Relaxed structures: BaSrNH

Biaxial strain was applied to BaSrNH in the (010) plane. Positive strain is tensile. Indices refer to the conventional cell of the ordered crystal (Cm). The atoms and the rest of the lattice relaxed, so that the only stress is the imposed one.

BaSrNH (Cm), relaxed in r2SCAN (VASP):
{"group": "Cm", "cell": {"a": 6.646, "b": 11.422, "c": 6.721, "beta": 90.83}, "sites": [["Ba", "2a", 0.1665, 0.5, 0.7291], ["Ba", "4b", 0.3323, 0.3331, 0.279], ["H", "2a", 0.0473, 0, 0.9939], ["H", "4b", 0.4765, 0.168, 0.9933], ["N", "2a", 0.0109, 0, 0.5033], ["N", "4b", 0.4945, 0.1666, 0.504], ["Sr", "2a", 0.3299, 0, 0.2929], ["Sr", "4b", 0.1694, 0.1654, 0.7141]]}

BaSrNH (Cm), -2% biaxial strain in the (010) plane, relaxed in r2SCAN (VASP):
{"group": "Cm", "cell": {"a": 6.513, "b": 11.551, "c": 6.587, "beta": 90.84}, "sites": [["Ba", "2a", 0.1676, 0.5, 0.7328], ["Ba", "4b", 0.3318, 0.3333, 0.2753], ["H", "2a", 0.0477, 0, 0.9935], ["H", "4b", 0.4755, 0.1674, 0.9942], ["N", "2a", 0.0096, 0, 0.5043], ["N", "4b", 0.4955, 0.1666, 0.5035], ["Sr", "2a", 0.3302, 0, 0.2894], ["Sr", "4b", 0.1697, 0.1653, 0.717]]}

BaSrNH (Cm), -2% biaxial strain in the (010) plane, relaxed in PBEsol (VASP):
{"group": "Cm", "cell": {"a": 6.432, "b": 11.426, "c": 6.465, "beta": 90.68}, "sites": [["Ba", "2a", 0.1674, 0.5, 0.7354], ["Ba", "4b", 0.3322, 0.3335, 0.2724], ["H", "2a", 0.0453, 0, 0.9932], ["H", "4b", 0.4765, 0.1666, 0.995], ["N", "2a", 0.0087, 0, 0.5039], ["N", "4b", 0.4961, 0.1666, 0.5034], ["Sr", "2a", 0.3312, 0, 0.286], ["Sr", "4b", 0.1689, 0.1655, 0.72]]}

BaSrNH (Cm), -1% biaxial strain in the (010) plane, relaxed in r2SCAN (VASP):
{"group": "Cm", "cell": {"a": 6.58, "b": 11.482, "c": 6.654, "beta": 90.84}, "sites": [["Ba", "2a", 0.3328, 0, 0.2691], ["Ba", "4b", 0.1681, 0.1669, 0.7228], ["H", "2a", 0.4525, 0.5, 0.0062], ["H", "4b", 0.0241, 0.3323, 0.0063], ["N", "2a", 0.4898, 0.5, 0.4962], ["N", "4b", 0.005, 0.3334, 0.4962], ["Sr", "2a", 0.1701, 0.5, 0.7089], ["Sr", "4b", 0.3303, 0.3347, 0.2845]]}

BaSrNH (Cm), -1% biaxial strain in the (010) plane, relaxed in PBEsol (VASP):
{"group": "Cm", "cell": {"a": 6.498, "b": 11.357, "c": 6.531, "beta": 90.68}, "sites": [["Ba", "2a", 0.3328, 0, 0.2665], ["Ba", "4b", 0.1678, 0.1666, 0.7257], ["H", "2a", 0.4548, 0.5, 0.0064], ["H", "4b", 0.023, 0.333, 0.0056], ["N", "2a", 0.4907, 0.5, 0.4965], ["N", "4b", 0.0044, 0.3334, 0.4964], ["Sr", "2a", 0.1691, 0.5, 0.7123], ["Sr", "4b", 0.331, 0.3344, 0.2814]]}

BaSrNH (Cm), +1% biaxial strain in the (010) plane, relaxed in r2SCAN (VASP):
{"group": "Cm", "cell": {"a": 6.712, "b": 11.366, "c": 6.789, "beta": 90.84}, "sites": [["Ba", "2a", 0.1656, 0.5, 0.7272], ["Ba", "4b", 0.3329, 0.333, 0.2809], ["H", "2a", 0.0471, 0, 0.9939], ["H", "4b", 0.4771, 0.1684, 0.9928], ["N", "2a", 0.0117, 0, 0.5026], ["N", "4b", 0.4939, 0.1667, 0.5044], ["Sr", "2a", 0.33, 0, 0.2947], ["Sr", "4b", 0.1689, 0.1654, 0.7127]]}

BaSrNH (Cm), +1% biaxial strain in the (010) plane, relaxed in PBEsol (VASP):
{"group": "Cm", "cell": {"a": 6.629, "b": 11.236, "c": 6.663, "beta": 90.68}, "sites": [["Ba", "2a", 0.166, 0.5, 0.7296], ["Ba", "4b", 0.3328, 0.3332, 0.2781], ["H", "2a", 0.0451, 0, 0.9941], ["H", "4b", 0.4778, 0.1676, 0.9934], ["N", "2a", 0.0107, 0, 0.5026], ["N", "4b", 0.4946, "1/6", 0.5041], ["Sr", "2a", 0.3307, 0, 0.2912], ["Sr", "4b", 0.1685, 0.1656, 0.7156]]}

BaSrNH (Cm), +2% biaxial strain in the (010) plane, relaxed in r2SCAN (VASP):
{"group": "Cm", "cell": {"a": 6.779, "b": 11.316, "c": 6.856, "beta": 90.84}, "sites": [["Ba", "2a", 0.1645, 0.5, 0.7254], ["Ba", "4b", 0.3337, 0.3328, 0.2827], ["H", "2a", 0.0469, 0, 0.9937], ["H", "4b", 0.4777, 0.1686, 0.9926], ["N", "2a", 0.0126, 0, 0.5018], ["N", "4b", 0.4933, 0.1667, 0.5048], ["Sr", "2a", 0.3302, 0, 0.2966], ["Sr", "4b", 0.1682, 0.1654, 0.7112]]}

BaSrNH (Cm), +2% biaxial strain in the (010) plane, relaxed in PBEsol (VASP):
{"group": "Cm", "cell": {"a": 6.695, "b": 11.185, "c": 6.729, "beta": 90.68}, "sites": [["Ba", "2a", 0.3349, 0, 0.2722], ["Ba", "4b", 0.1666, 0.1669, 0.72], ["H", "2a", 0.455, 0.5, 0.0059], ["H", "4b", 0.0218, 0.3321, 0.0069], ["N", "2a", 0.4885, 0.5, 0.4981], ["N", "4b", 0.0059, 0.3333, 0.4955], ["Sr", "2a", 0.1691, 0.5, 0.707], ["Sr", "4b", 0.332, 0.3345, 0.2859]]}

BaSrNH (Cm), +2% biaxial strain in the (010) plane, other dimensions held, relaxed in r2SCAN (VASP):
{"group": "Cm", "cell": {"a": 6.779, "b": 11.421, "c": 6.856, "beta": 90.84}, "sites": [["Ba", "2a", 0.1647, 0.5, 0.7249], ["Ba", "4b", 0.3335, 0.3328, 0.2831], ["H", "2a", 0.0467, 0, 0.9939], ["H", "4b", 0.4777, 0.1687, 0.9927], ["N", "2a", 0.0123, 0, 0.5024], ["N", "4b", 0.4935, 0.1666, 0.5045], ["Sr", "2a", 0.3298, 0, 0.297], ["Sr", "4b", 0.1686, 0.1653, 0.7106]]}

BaSrNH (Cm), +2% biaxial strain in the (010) plane, other dimensions held, relaxed in PBEsol (VASP):
{"group": "Cm", "cell": {"a": 6.695, "b": 11.293, "c": 6.729, "beta": 90.68}, "sites": [["Ba", "2a", 0.3349, 0, 0.2727], ["Ba", "4b", 0.1666, 0.167, 0.7196], ["H", "2a", 0.4551, 0.5, 0.0059], ["H", "4b", 0.0218, 0.3321, 0.0067], ["N", "2a", 0.4887, 0.5, 0.4978], ["N", "4b", 0.0058, 0.3333, 0.4958], ["Sr", "2a", 0.1694, 0.5, 0.7066], ["Sr", "4b", 0.3317, 0.3346, 0.2864]]}
